Relaxed point defects in AgZnGaTe3 (C2221)

Each is one defect in a periodic cell, named by the atoms that it adds and removes. Nearby atoms may have rearranged, and its site needn't be the most stable one. Unless it was free, the lattice is the bulk crystal's, which may come from another functional.

One Te vacancy (Ag8Ga8Te23Zn8, charge +2), relaxed in r2SCAN+rVV10:
47
Lattice="3.1416 9.0837 6.1859 3.1416 -9.0837 6.1859 12.5664 0 0" pbc="T T T"
Te 10.953 0.002 0.093
Ga 9.396 -1.519 1.556
Ag 6.259 1.581 1.589
Ag 12.587 1.66 1.564
Ga 3.554 -1.07 1.868
Te 4.622 -3.14 2.925
Te 10.931 -3.025 3.08
Te 7.907 -0.021 3.105
Te 1.641 0.075 3.12
Te 4.587 3.081 3.184
Te 10.918 3.055 3.203
Zn 6.651 4.205 4.171
Zn 3.082 -4.455 4.645
Ag 6.25 -1.641 4.584
Zn 12.493 4.614 4.601
Zn 9.403 -4.483 4.677
Ag 12.611 -1.555 4.664
Ga 3.174 1.499 4.747
Ga 9.429 1.455 4.66
Te 4.722 -5.984 6.049
Te 14.142 3.109 6.043
Te 11.018 -6.036 6.093
Te 7.862 3.017 6.114
Te 4.679 -0.056 6.192
Te 10.965 0.002 6.2
Te 7.865 -3.074 6.279
Te 14.17 -3.077 6.275
Te 11.043 6.007 6.274
Zn 6.254 -4.587 7.676
Zn 12.593 -4.645 7.679
Ga 9.437 -1.531 7.68
Ga 15.699 -1.522 7.728
Ag 12.576 1.619 7.745
Zn 9.453 4.476 7.662
Ag 6.291 1.48 7.794
Zn 15.264 4.118 8.095
Te 11.046 -3.043 9.113
Te 17.197 -3.141 9.153
Te 8.004 -0.052 9.312
Te 14.231 0.024 9.257
Te 17.24 3.047 9.373
Te 10.954 3.115 9.358
Ag 5.974 -1.289 10.521
Ag 12.659 -1.604 10.777
Ga 9.416 1.574 10.805
Ga 15.721 1.464 10.874
Te 11.002 0.025 12.261

One Te vacancy (Ag8Ga8Te23Zn8, charge -2), relaxed in r2SCAN+rVV10:
47
Lattice="3.1416 9.0837 6.1859 3.1416 -9.0837 6.1859 12.5664 0 0" pbc="T T T"
Ag 5.421 1.036 0.912
Ga 3.824 -1.351 1.308
Ga 9.352 -1.479 1.509
Ag 12.649 1.543 1.602
Te 10.977 -3.011 2.941
Te 1.844 -0.112 2.948
Te 7.805 0.121 2.941
Te 4.733 2.93 3.01
Te 4.683 -3.187 3.119
Te 10.956 3.056 3.184
Zn 9.478 -4.469 4.589
Ag 12.694 -1.557 4.568
Ag 6.306 -1.515 4.607
Ga 3.106 1.496 4.554
Ga 9.375 1.473 4.625
Zn 6.258 4.554 4.569
Zn 3.22 -4.642 4.746
Zn 12.485 4.677 4.652
Te 14.171 3.114 6.034
Te 4.912 -6.184 6.053
Te 10.934 -0.046 6.14
Te 7.884 3.066 6.101
Te 10.866 -6.087 6.202
Te 4.594 0.03 6.224
Te 10.85 6.201 6.163
Te 7.913 -3.052 6.28
Te 14.172 -3.132 6.315
Te 4.902 6.038 6.282
Zn 15.756 4.56 7.641
Zn 6.241 -4.636 7.685
Ag 12.642 1.519 7.716
Zn 9.453 4.557 7.744
Zn 12.487 -4.591 7.803
Ga 9.387 -1.469 7.784
Ga 15.644 -1.492 7.794
Ag 6.29 1.561 7.837
Te 4.695 -3.056 9.2
Te 11.001 -2.91 9.342
Te 11.062 3.171 9.251
Te 14.058 -0.1 9.445
Te 8.116 0.133 9.392
Te 17.157 3.095 9.419
Ag 6.414 -1.559 10.796
Ga 15.62 1.508 10.869
Ga 10.135 1.314 11.026
Ag 11.663 -1.011 11.454
Te 17.221 0.006 12.361

One Te vacancy (Ag8Ga8Te23Zn8, charge +1, atomic moments summing to 0.7 μB), relaxed in r2SCAN+rVV10:
47
Lattice="3.1416 9.0837 6.1859 3.1416 -9.0837 6.1859 12.5664 0 0" pbc="T T T"
Te 10.956 -0.008 0.102
Ag 6.103 1.4 1.524
Ga 9.411 -1.548 1.561
Ag 12.637 1.596 1.622
Ga 4.261 -0.547 2.43
Te 4.368 -3.254 2.7
Te 10.943 -3.016 3.137
Te 1.732 0.03 3.122
Te 7.912 -0.049 3.102
Te 4.583 3.081 3.189
Te 10.932 3.05 3.192
Zn 6.659 4.204 4.163
Ag 5.997 -1.692 4.367
Ga 9.439 1.442 4.645
Zn 12.471 4.64 4.61
Zn 3.179 -4.478 4.666
Zn 9.393 -4.482 4.727
Ag 12.679 -1.532 4.676
Ga 3.056 1.539 4.764
Te 10.962 -6.095 6.142
Te 4.749 -6.034 6.077
Te 7.895 3.02 6.089
Te 14.145 3.2 6.098
Te 7.77 -3.001 6.193
Te 4.641 -0.038 6.161
Te 10.972 -0.007 6.192
Te 14.193 -3.124 6.273
Te 11.009 6.013 6.288
Ga 9.384 -1.52 7.643
Zn 12.578 -4.67 7.666
Zn 6.28 -4.583 7.659
Ga 15.713 -1.541 7.712
Ag 6.251 1.513 7.735
Ag 12.577 1.625 7.727
Zn 9.435 4.497 7.755
Zn 15.301 4.144 8.165
Te 11.014 -3.044 9.061
Te 17.21 -3.141 9.158
Te 14.236 0.013 9.22
Te 7.996 0.014 9.255
Te 17.24 3.013 9.429
Te 10.988 3.127 9.359
Ag 5.984 -1.236 10.481
Ag 12.67 -1.609 10.725
Ga 9.479 1.564 10.812
Ga 15.689 1.436 10.887
Te 10.847 -0.159 12.16

One Te vacancy (Ag8Ga8Te23Zn8, charge -1, atomic moments summing to 0.7 μB), relaxed in r2SCAN+rVV10:
47
Lattice="3.1416 9.0837 6.1859 3.1416 -9.0837 6.1859 12.5664 0 0" pbc="T T T"
Ag 5.415 1.046 0.901
Ga 3.717 -1.359 1.284
Ga 9.344 -1.481 1.513
Ag 12.656 1.554 1.575
Te 10.962 -3.025 2.948
Te 1.844 -0.105 2.931
Te 7.791 0.111 2.947
Te 4.738 2.928 3.009
Te 4.7 -3.15 3.06
Te 10.966 3.051 3.176
Zn 9.488 -4.472 4.641
Ag 12.689 -1.573 4.559
Ag 6.31 -1.538 4.62
Ga 3.134 1.491 4.564
Ga 9.377 1.476 4.608
Zn 6.275 4.547 4.558
Zn 12.488 4.668 4.649
Zn 3.198 -4.607 4.706
Te 14.2 3.123 6.035
Te 4.915 -6.131 6.054
Te 10.957 -0.025 6.122
Te 7.883 3.051 6.1
Te 10.86 -6.109 6.225
Te 4.592 0 6.234
Te 10.847 6.179 6.177
Te 14.165 -3.136 6.302
Te 7.924 -3.038 6.301
Te 4.909 6.05 6.264
Zn 6.254 -4.605 7.716
Ag 12.665 1.533 7.699
Zn 9.461 4.514 7.74
Zn 15.76 4.562 7.666
Zn 12.49 -4.602 7.804
Ga 9.437 -1.462 7.773
Ga 15.625 -1.506 7.803
Ag 6.276 1.564 7.826
Te 4.69 -3.045 9.218
Te 11.017 -2.917 9.345
Te 11.086 3.135 9.3
Te 8.133 0.136 9.381
Te 17.157 3.086 9.42
Te 14.041 -0.097 9.456
Ag 6.419 -1.535 10.788
Ga 15.614 1.499 10.885
Ga 10.033 1.324 11.035
Ag 11.681 -0.997 11.454
Te 17.22 -0.001 12.365

One Ga vacancy (Ag8Ga7Te24Zn8, charge -3), relaxed in r2SCAN+rVV10:
47
Lattice="3.1416 9.0837 6.1859 3.1416 -9.0837 6.1859 12.5664 0 0" pbc="T T T"
Ga 9.451 -1.509 1.52
Ag 6.28 1.54 1.547
Ag 12.566 1.593 1.549
Ga 3.113 -1.506 1.581
Te 4.648 -3.082 3.031
Te 10.972 -3.085 3.003
Te 1.642 0.023 3.119
Te 7.944 -0.022 3.103
Te 4.691 3.082 3.171
Te 10.961 3.124 3.203
Ga 9.464 1.518 4.635
Zn 6.294 4.605 4.616
Zn 12.757 4.649 4.567
Zn 9.421 -4.482 4.658
Zn 2.968 -4.431 4.707
Ag 12.642 -1.693 4.7
Ag 6.211 -1.474 4.705
Ga 3.286 1.449 4.701
Te 4.751 -5.956 6.082
Te 11.017 -6.004 6.111
Te 14.186 3.021 6.088
Te 7.898 3.08 6.097
Te 10.966 0.001 6.192
Te 7.762 9.056 6.178
Te 7.873 -3.068 6.284
Te 4.471 -0.127 6.283
Te 4.74 6 6.28
Te 11.067 5.994 6.251
Te 14.289 -2.977 6.423
Zn 12.637 -4.532 7.6
Ag 6.199 1.498 7.603
Ga 9.429 -1.505 7.727
Zn 15.705 4.422 7.736
Zn 9.419 4.529 7.736
Zn 6.215 -4.523 7.874
Ag 12.646 1.499 7.873
Te 17.125 -2.967 9.038
Te 10.985 -3.066 9.18
Te 14.381 -0.121 9.187
Te 7.893 0 9.269
Te 17.238 3.029 9.377
Te 10.947 3.08 9.371
Ag 6.206 -1.692 10.764
Ag 12.647 -1.474 10.769
Ga 9.385 1.517 10.835
Ga 15.569 1.457 10.759
Te 17.202 0.022 12.348

One Ga vacancy (Ag8Ga7Te24Zn8, charge -2, atomic moments summing to 0.7 μB), relaxed in r2SCAN+rVV10:
47
Lattice="3.1416 9.0837 6.1859 3.1416 -9.0837 6.1859 12.5664 0 0" pbc="T T T"
Ga 3.14 -1.512 1.547
Ga 9.428 -1.511 1.538
Ag 6.28 1.559 1.552
Ag 12.566 1.595 1.553
Te 4.651 -3.071 3.039
Te 10.965 -3.079 3.011
Te 1.66 0.014 3.095
Te 7.918 -0.01 3.128
Te 4.69 3.086 3.187
Te 10.961 3.117 3.21
Ga 9.472 1.508 4.648
Zn 6.3 4.607 4.629
Zn 12.744 4.651 4.567
Zn 9.409 -4.482 4.653
Zn 2.982 -4.434 4.708
Ag 12.653 -1.676 4.69
Ag 6.205 -1.496 4.734
Ga 3.255 1.46 4.695
Te 4.75 -5.971 6.076
Te 11.016 -6.003 6.099
Te 14.175 3.035 6.089
Te 7.897 3.074 6.104
Te 14.053 -9.066 6.182
Te 10.974 -0.008 6.202
Te 11.06 6.005 6.243
Te 7.864 -3.079 6.3
Te 4.437 -0.113 6.318
Te 4.739 6.003 6.275
Te 14.295 -2.981 6.423
Zn 12.65 -4.556 7.604
Ag 6.189 1.511 7.601
Ga 9.429 -1.511 7.73
Zn 15.701 4.433 7.738
Zn 9.419 4.524 7.736
Zn 6.199 -4.551 7.864
Ag 12.656 1.51 7.871
Te 17.123 -2.97 9.039
Te 10.993 -3.083 9.167
Te 14.417 -0.105 9.154
Te 7.881 -0.005 9.258
Te 17.246 3.043 9.373
Te 10.949 3.072 9.365
Ag 12.652 -1.498 10.736
Ag 6.2 -1.674 10.775
Ga 9.378 1.503 10.822
Ga 15.604 1.471 10.77
Te 10.936 -0.013 12.337

One interstitial Te atom (Ag8Ga8Te25Zn8, charge -2), loosely relaxed in r2SCAN+rVV10:
49
Lattice="3.1416 9.0837 6.1859 3.1416 -9.0837 6.1859 12.5664 0 0" pbc="T T T"
Te 11.09 0.025 0.021
Te 4.549 0.217 0.225
Ga 9.523 -1.504 1.443
Ga 3.141 -1.518 1.576
Ag 6.452 1.712 1.621
Ag 12.675 1.584 1.676
Te 4.597 -3.227 2.977
Te 10.927 -3.102 3.001
Te 8.047 -0.024 2.994
Te 4.676 3.086 3.139
Te 1.706 -0.057 3.166
Te 10.945 3.111 3.19
Ag 6.729 -2.091 4.226
Zn 2.962 -4.575 4.597
Zn 9.457 -4.544 4.633
Ag 12.54 -1.62 4.642
Ga 9.427 1.511 4.636
Zn 6.224 4.602 4.627
Zn 12.201 4.983 4.563
Ga 3.487 1.258 4.663
Te 14.33 3.972 5.46
Te 5.343 -0.263 5.738
Te 4.673 -5.956 6.091
Te 11.135 -5.955 6.086
Te 7.884 3.076 6.057
Te 14.2 -3.06 6.247
Te 10.9 -0.025 6.207
Te 4.793 6.039 6.309
Te 7.938 -3.255 6.35
Te 10.813 6.115 6.424
Te 14.702 1.245 6.871
Ga 15.852 -1.099 7.315
Zn 12.625 -4.528 7.721
Ga 9.377 -1.533 7.7
Ag 6.261 1.476 7.661
Zn 15.586 4.458 7.673
Zn 9.408 4.37 7.764
Zn 6.117 -4.544 7.862
Ag 12.364 0.956 8.388
Te 17.048 -2.837 9.005
Te 10.918 -3.09 9.176
Te 7.919 -0.021 9.299
Te 17.174 2.975 9.267
Te 10.947 3.017 9.418
Te 14.227 -0.391 9.885
Ag 6.251 -1.689 10.759
Ga 15.704 1.436 10.878
Ga 9.347 1.524 10.893
Ag 12.065 -1.587 11.089

One interstitial Te atom (Ag8Ga8Te25Zn8, charge -1, atomic moments summing to 0.6 μB), loosely relaxed in r2SCAN+rVV10:
49
Lattice="3.1416 9.0837 6.1859 3.1416 -9.0837 6.1859 12.5664 0 0" pbc="T T T"
Te 11.069 -0.003 0.025
Ga 3.201 -1.496 1.536
Ga 9.484 -1.496 1.475
Ag 6.422 1.664 1.613
Ag 12.661 1.562 1.662
Te 4.625 -3.18 2.985
Te 10.911 -3.089 3.016
Te 8.013 -0.021 3.048
Te 1.728 -0.075 3.129
Te 4.684 3.037 3.17
Te 10.945 3.073 3.191
Ag 6.661 -2.003 4.341
Zn 12.192 4.935 4.544
Zn 9.467 -4.572 4.635
Zn 3.025 -4.524 4.628
Ag 12.547 -1.603 4.623
Ga 3.498 1.179 4.645
Zn 6.242 4.571 4.626
Ga 9.432 1.5 4.662
Te 14.392 4.051 5.469
Te 5.215 -0.306 5.945
Te 4.682 -5.985 6.094
Te 11.125 -6.003 6.085
Te 7.883 3.062 6.074
Te 10.894 -0.056 6.212
Te 7.755 -8.899 6.305
Te 7.94 -3.289 6.347
Te 14.173 -3.047 6.265
Te 4.839 6.058 6.29
Te 10.831 6.127 6.392
Te 14.585 1.5 6.774
Ga 15.704 -1.128 7.442
Zn 12.615 -4.569 7.722
Ga 9.359 -1.557 7.698
Ag 6.274 1.516 7.71
Zn 9.397 4.408 7.747
Zn 15.659 4.568 7.718
Zn 6.157 -4.61 7.847
Ag 12.311 0.971 8.37
Te 17.067 -2.923 9.003
Te 10.908 -3.128 9.151
Te 7.903 -0.049 9.302
Te 17.207 3.038 9.296
Te 10.928 3.041 9.402
Te 14.299 -0.344 9.737
Ag 6.227 -1.721 10.762
Ga 9.345 1.515 10.855
Ga 15.765 1.472 10.867
Ag 12.156 -1.604 10.966

One interstitial Ag atom (Ag9Ga8Te24Zn8, charge +1), loosely relaxed in r2SCAN+rVV10:
49
Lattice="3.1416 9.0837 6.1859 3.1416 -9.0837 6.1859 12.5664 0 0" pbc="T T T"
Te 4.636 0.004 0.006
Ga 3.157 -1.536 1.529
Ga 9.418 -1.496 1.532
Ag 6.302 1.561 1.528
Ag 12.541 1.597 1.524
Te 4.684 -3.082 2.99
Te 10.933 -3.107 2.964
Te 1.656 0.031 3.046
Te 7.918 -0.007 3.085
Te 4.742 3.117 3.149
Te 10.947 3.088 3.168
Zn 3.161 -4.485 4.609
Zn 9.428 -4.479 4.65
Ag 6.284 -1.589 4.626
Ag 12.513 -1.617 4.57
Ga 9.399 1.536 4.602
Ga 3.213 1.566 4.557
Zn 12.518 4.607 4.634
Zn 6.31 4.623 4.655
Te 4.747 -6.003 6.081
Te 11.031 -6.004 6.081
Te 7.893 3.083 6.09
Te 14.189 3.098 6.06
Te 4.668 0.002 6.185
Te 10.879 0.009 6.174
Ag 14.084 -0.01 6.185
Te 7.894 -3.069 6.268
Te 14.191 -3.102 6.291
Te 4.749 5.998 6.279
Te 11.028 6.009 6.284
Zn 6.303 -4.612 7.698
Zn 12.531 -4.606 7.733
Ga 9.41 -1.522 7.744
Ag 6.295 1.589 7.739
Zn 9.426 4.479 7.723
Zn 15.727 4.479 7.744
Ga 15.778 -1.571 7.794
Ag 12.524 1.605 7.799
Te 4.721 -3.134 9.218
Te 10.96 -3.071 9.179
Te 7.919 -0.004 9.273
Te 14.227 -0.037 9.322
Te 10.94 3.094 9.4
Te 17.247 3.079 9.371
Ag 6.297 -1.579 10.83
Ga 9.415 1.493 10.826
Ga 15.73 1.533 10.839
Ag 12.535 -1.6 10.851
Te 17.212 -0.008 12.362

One interstitial Ga atom (Ag8Ga9Te24Zn8, charge +3), relaxed in r2SCAN+rVV10:
49
Lattice="3.1416 9.0837 6.1859 3.1416 -9.0837 6.1859 12.5664 0 0" pbc="T T T"
Te 10.907 -0.003 0.04
Te 4.572 0.012 0.057
Ga 3.163 -1.641 1.526
Ag 6.313 1.552 1.49
Ag 12.574 1.619 1.512
Ga 9.41 -1.527 1.567
Te 4.736 -3.111 2.994
Te 10.988 -3.063 3.024
Te 1.704 0.066 3.026
Te 7.871 -0.014 3.095
Te 10.943 3.078 3.149
Te 4.795 3.188 3.077
Ga 3.273 1.66 4.461
Zn 3.197 -4.517 4.567
Zn 9.424 -4.478 4.636
Ag 12.59 -1.518 4.609
Ga 9.365 1.541 4.57
Zn 12.5 4.583 4.624
Ag 6.195 -1.516 4.664
Zn 6.339 4.648 4.651
Te 4.772 -6.009 6.048
Te 14.244 3.119 6.035
Te 11.019 -5.972 6.088
Te 7.869 3.067 6.08
Te 7.858 -3.039 6.219
Te 4.501 0.012 6.199
Te 10.827 0.014 6.174
Ga 14.039 -0.005 6.168
Te 14.208 -3.115 6.298
Te 4.721 5.979 6.263
Te 11.036 5.991 6.288
Zn 6.299 -4.591 7.643
Ag 12.634 1.51 7.732
Ag 6.232 1.562 7.68
Zn 9.461 4.414 7.702
Zn 12.507 -4.589 7.761
Ga 9.369 -1.546 7.756
Zn 15.739 4.492 7.796
Ga 15.76 -1.661 7.895
Te 10.975 -3.016 9.205
Te 7.863 -0.006 9.247
Te 4.763 -3.165 9.266
Te 14.241 -0.059 9.393
Te 11.02 3.024 9.351
Te 17.259 3.066 9.377
Ga 9.41 1.444 10.774
Ag 12.517 -1.561 10.939
Ag 6.278 -1.535 10.871
Ga 15.748 1.562 10.888

Te in place of one Ag atom (Ag7Ga8Te25Zn8, charge +3), loosely relaxed in r2SCAN+rVV10:
48
Lattice="3.1416 9.0837 6.1859 3.1416 -9.0837 6.1859 12.5664 0 0" pbc="T T T"
Ga 3.176 -1.568 1.43
Ag 6.285 1.585 1.55
Te 12.57 1.678 1.55
Ga 9.39 -1.564 1.647
Te 4.665 -3.077 2.972
Te 10.976 -3.096 3.021
Te 7.887 -0.012 3.091
Te 1.737 -0.109 3.205
Te 4.693 3.063 3.188
Te 10.797 3.196 3.335
Zn 9.431 -4.49 4.645
Zn 3.066 -4.431 4.573
Ag 6.288 -1.635 4.633
Zn 6.287 4.59 4.631
Ag 12.507 -1.593 4.692
Ga 9.354 1.378 4.728
Ga 3.198 1.584 4.711
Zn 12.657 4.658 4.691
Te 4.915 -5.898 5.94
Te 11.017 -6.02 6.091
Te 7.907 3.089 6.081
Te 14.163 3.075 6.124
Te 4.665 -0.031 6.158
Te 10.953 0.006 6.249
Te 4.73 5.986 6.247
Te 7.825 9.075 6.186
Te 7.91 -3.083 6.275
Te 14.191 -3.057 6.275
Te 11.049 6.007 6.289
Zn 12.499 -4.528 7.642
Ga 9.43 -1.53 7.731
Ga 15.71 -1.472 7.731
Ag 6.261 1.586 7.686
Zn 9.426 4.474 7.724
Zn 15.705 4.494 7.727
Zn 6.363 -4.533 7.817
Ag 12.585 1.59 7.785
Te 4.673 -3.06 9.174
Te 10.947 -3.088 9.187
Te 7.901 0.002 9.21
Te 14.191 -0.028 9.306
Te 17.253 3.081 9.332
Te 10.938 3.097 9.384
Ga 9.502 1.371 10.726
Ga 15.659 1.59 10.747
Ag 6.339 -1.59 10.768
Ag 12.558 -1.632 10.828
Te 17.121 -0.103 12.258

Te in place of one Ag atom (Ag7Ga8Te25Zn8, charge +1), loosely relaxed in r2SCAN+rVV10:
48
Lattice="3.1416 9.0837 6.1859 3.1416 -9.0837 6.1859 12.5664 0 0" pbc="T T T"
Te 10.852 0.14 0.12
Ga 3.184 -1.596 1.409
Ga 9.376 -1.504 1.473
Ag 6.326 1.602 1.542
Te 13.226 2.093 2.009
Te 4.636 -3.135 2.949
Te 10.91 -3.085 2.93
Te 7.837 -0.083 3.079
Te 4.686 3.053 3.176
Te 1.812 -0.2 3.269
Te 10.784 3.163 3.291
Zn 3.004 -4.492 4.546
Zn 9.409 -4.467 4.599
Ag 6.21 -1.664 4.635
Ga 9.308 1.389 4.639
Zn 6.266 4.596 4.618
Ag 12.436 -1.657 4.664
Ga 3.253 1.506 4.73
Zn 12.581 4.621 4.665
Te 5.004 -5.783 5.856
Te 10.993 -6.022 6.008
Te 7.869 3.064 6.067
Te 14.194 3.069 6.063
Te 7.822 -9.081 6.184
Te 10.911 0.023 6.189
Te 4.695 6.003 6.217
Te 14.168 -3.087 6.263
Te 7.928 -3.046 6.265
Te 4.719 -0.032 6.254
Te 10.996 5.974 6.275
Zn 12.487 -4.606 7.62
Ga 9.433 -1.501 7.726
Ga 15.703 -1.509 7.728
Ag 12.598 1.584 7.686
Zn 9.418 4.422 7.71
Zn 15.696 4.478 7.725
Zn 6.363 -4.488 7.817
Ag 6.348 1.58 7.777
Te 10.943 -3.108 9.15
Te 17.227 -3.045 9.212
Te 14.149 -0.047 9.237
Te 7.894 -0.067 9.309
Te 17.187 3.015 9.335
Te 10.984 3.056 9.323
Ga 9.496 1.414 10.722
Ag 12.54 -1.63 10.805
Ga 15.658 1.428 10.79
Ag 6.118 -1.475 10.943

Te in place of one Ag atom (Ag7Ga8Te25Zn8, charge +2, atomic moments summing to 0.6 μB), loosely relaxed in r2SCAN+rVV10:
48
Lattice="3.1416 9.0837 6.1859 3.1416 -9.0837 6.1859 12.5664 0 0" pbc="T T T"
Ga 3.15 -1.499 1.507
Ag 6.262 1.575 1.556
Ga 9.386 -1.601 1.687
Te 4.681 -3.056 2.957
Te 10.998 -3.116 3.048
Te 1.633 0.027 3.067
Te 7.895 -0.01 3.1
Te 4.711 3.066 3.218
Te 10.752 3.24 3.434
Zn 3.147 -4.439 4.582
Ag 6.302 -1.645 4.639
Ag 12.611 -1.565 4.63
Ga 3.169 1.509 4.641
Zn 9.449 -4.514 4.662
Zn 6.306 4.6 4.658
Zn 12.7 4.639 4.723
Ga 9.342 1.386 4.761
Te 4.994 -5.868 5.935
Te 11.032 -6.045 6.116
Te 14.217 3.049 6.118
Te 7.861 3.056 6.134
Te 13.955 8.905 6.072
Te 4.652 -0.051 6.15
Te 10.959 -0.036 6.209
Te 7.842 9.046 6.179
Te 7.928 -3.087 6.284
Te 14.199 -3.083 6.269
Te 4.763 5.988 6.294
Te 11.066 5.981 6.307
Te 15.316 -7.085 7.414
Zn 12.5 -4.535 7.683
Ga 9.43 -1.52 7.735
Ga 15.703 -1.493 7.72
Ag 6.207 1.548 7.724
Ag 12.559 1.591 7.716
Zn 9.419 4.453 7.73
Zn 15.731 4.472 7.745
Zn 6.388 -4.544 7.828
Te 4.681 -3.067 9.179
Te 10.946 -3.066 9.201
Te 7.924 0.015 9.238
Te 14.169 -0.017 9.253
Te 10.981 3.092 9.358
Te 17.252 3.068 9.394
Ga 9.537 1.404 10.749
Ag 6.386 -1.627 10.777
Ag 12.612 -1.636 10.829
Ga 15.644 1.524 10.76

Te in place of one Ga atom (Ag8Ga7Te25Zn8, charge +1), relaxed in r2SCAN+rVV10:
48
Lattice="3.1416 9.0837 6.1859 3.1416 -9.0837 6.1859 12.5664 0 0" pbc="T T T"
Te 4.623 0.026 0.059
Ga 9.45 -1.5 1.517
Ag 6.289 1.616 1.548
Ga 3.118 -1.497 1.568
Ag 12.57 1.556 1.551
Te 4.67 -3.083 2.977
Te 10.947 -3.092 2.963
Te 7.948 0.023 3.029
Te 1.622 -0.012 3.123
Te 10.968 3.046 3.194
Te 4.703 3.137 3.155
Ag 6.352 -1.61 4.529
Ga 3.153 1.561 4.55
Zn 3.189 -4.562 4.555
Zn 9.416 -4.461 4.613
Ag 12.531 -1.619 4.624
Ga 9.43 1.485 4.63
Zn 12.528 4.525 4.707
Zn 6.303 4.625 4.652
Te 4.891 0.204 5.976
Te 4.739 -6.035 6.084
Te 11.011 -5.96 6.106
Te 14.199 3.036 6.1
Te 7.932 3.099 6.06
Te 14.049 -3.294 6.151
Te 10.932 -0.018 6.177
Te 7.902 -3.049 6.254
Te 4.766 5.995 6.303
Te 11.045 5.997 6.293
Zn 6.336 -4.638 7.634
Ga 9.427 -1.499 7.726
Te 15.702 -1.41 7.714
Ag 12.487 1.63 7.705
Zn 9.425 4.485 7.729
Zn 15.707 4.476 7.723
Zn 12.51 -4.651 7.825
Ag 6.392 1.642 7.772
Te 10.955 -3.052 9.2
Te 4.789 -3.272 9.297
Te 7.93 -0.02 9.288
Te 17.223 3.04 9.347
Te 10.926 3.096 9.392
Te 13.979 0.192 9.506
Ag 6.313 -1.616 10.829
Ga 9.425 1.492 10.831
Ag 12.492 -1.618 10.938
Ga 15.719 1.561 10.904
Te 17.238 -0.012 12.344

Ag in place of one Te atom (Ag9Ga8Te23Zn8, charge +1), loosely relaxed in r2SCAN+rVV10:
48
Lattice="3.1416 9.0837 6.1859 3.1416 -9.0837 6.1859 12.5664 0 0" pbc="T T T"
Ag 4.739 0.002 0.033
Ga 3.221 -1.492 1.457
Ga 9.436 -1.496 1.532
Ag 6.41 1.637 1.61
Ag 12.588 1.584 1.562
Te 4.637 -3.104 2.999
Te 10.969 -3.064 2.98
Te 1.663 -0.053 3.035
Te 7.889 -0.072 3.112
Te 4.63 3.015 3.129
Te 10.935 3.07 3.174
Zn 9.407 -4.429 4.622
Ag 12.58 -1.595 4.64
Ga 3.114 1.46 4.625
Ga 9.405 1.497 4.623
Zn 6.232 4.554 4.615
Zn 12.517 4.617 4.624
Zn 3.115 -4.52 4.673
Ag 6.237 -1.658 4.665
Te 14.178 3.107 6.047
Te 4.787 -6.038 6.079
Te 11.012 -5.985 6.062
Te 7.877 3.066 6.072
Te 4.623 -0.024 6.197
Te 10.937 0.01 6.164
Te 7.902 -3.062 6.319
Te 14.153 -3.092 6.304
Te 4.761 6.019 6.251
Te 10.988 6.021 6.318
Zn 6.244 -4.59 7.72
Ga 9.418 -1.453 7.741
Ag 6.249 1.595 7.72
Ag 12.545 1.65 7.681
Zn 15.7 4.489 7.717
Zn 12.512 -4.577 7.783
Ga 15.681 -1.518 7.755
Zn 9.375 4.458 7.756
Te 17.228 -3.066 9.206
Te 10.915 -3.02 9.253
Te 7.966 0.081 9.291
Te 14.166 0.07 9.263
Te 10.986 3.101 9.38
Te 17.22 3.09 9.372
Ag 12.658 -1.599 10.777
Ag 6.329 -1.547 10.775
Ga 15.715 1.506 10.836
Ga 9.559 1.449 10.894
Te 17.227 0.002 12.364

Ag in place of one Te atom (Ag9Ga8Te23Zn8, charge -1), relaxed in r2SCAN+rVV10:
48
Lattice="3.1416 9.0837 6.1859 3.1416 -9.0837 6.1859 12.5664 0 0" pbc="T T T"
Ag 4.701 0.024 0.059
Ga 9.422 -1.487 1.515
Ga 3.548 -1.507 1.563
Ag 12.611 1.527 1.627
Ag 6.371 1.666 1.639
Te 10.982 -3.036 2.957
Te 1.705 -0.119 3.07
Te 7.889 -0.051 3.109
Te 4.592 3.04 3.144
Te 4.616 -3.262 3.194
Te 10.926 3.058 3.171
Zn 9.403 -4.428 4.55
Ga 3.057 1.46 4.605
Zn 12.501 4.648 4.611
Ag 6.224 -1.625 4.676
Ag 12.596 -1.585 4.654
Ga 9.399 1.498 4.655
Zn 6.158 4.589 4.65
Zn 3.126 -4.665 4.807
Te 10.982 -5.991 6.043
Te 14.144 3.12 6.029
Te 4.831 -6.194 6.064
Te 7.855 3.097 6.061
Te 4.614 0.029 6.193
Te 10.891 -0.044 6.181
Te 10.956 6.108 6.236
Te 7.879 -3.112 6.297
Te 14.142 -3.121 6.333
Te 4.821 6.056 6.353
Zn 6.169 -4.647 7.67
Ga 15.686 -1.504 7.731
Ag 12.531 1.606 7.65
Zn 15.715 4.516 7.659
Zn 9.338 4.584 7.71
Zn 12.475 -4.592 7.783
Ga 9.314 -1.464 7.755
Ag 6.274 1.591 7.756
Te 4.679 -3.044 9.192
Te 10.855 -3.044 9.227
Te 14.164 0.062 9.243
Te 10.992 3.249 9.182
Te 7.996 0.122 9.323
Te 17.191 3.093 9.376
Ag 12.537 -1.543 10.72
Ag 6.39 -1.571 10.807
Ga 9.898 1.474 10.801
Ga 15.702 1.506 10.822
Te 17.223 0.006 12.356
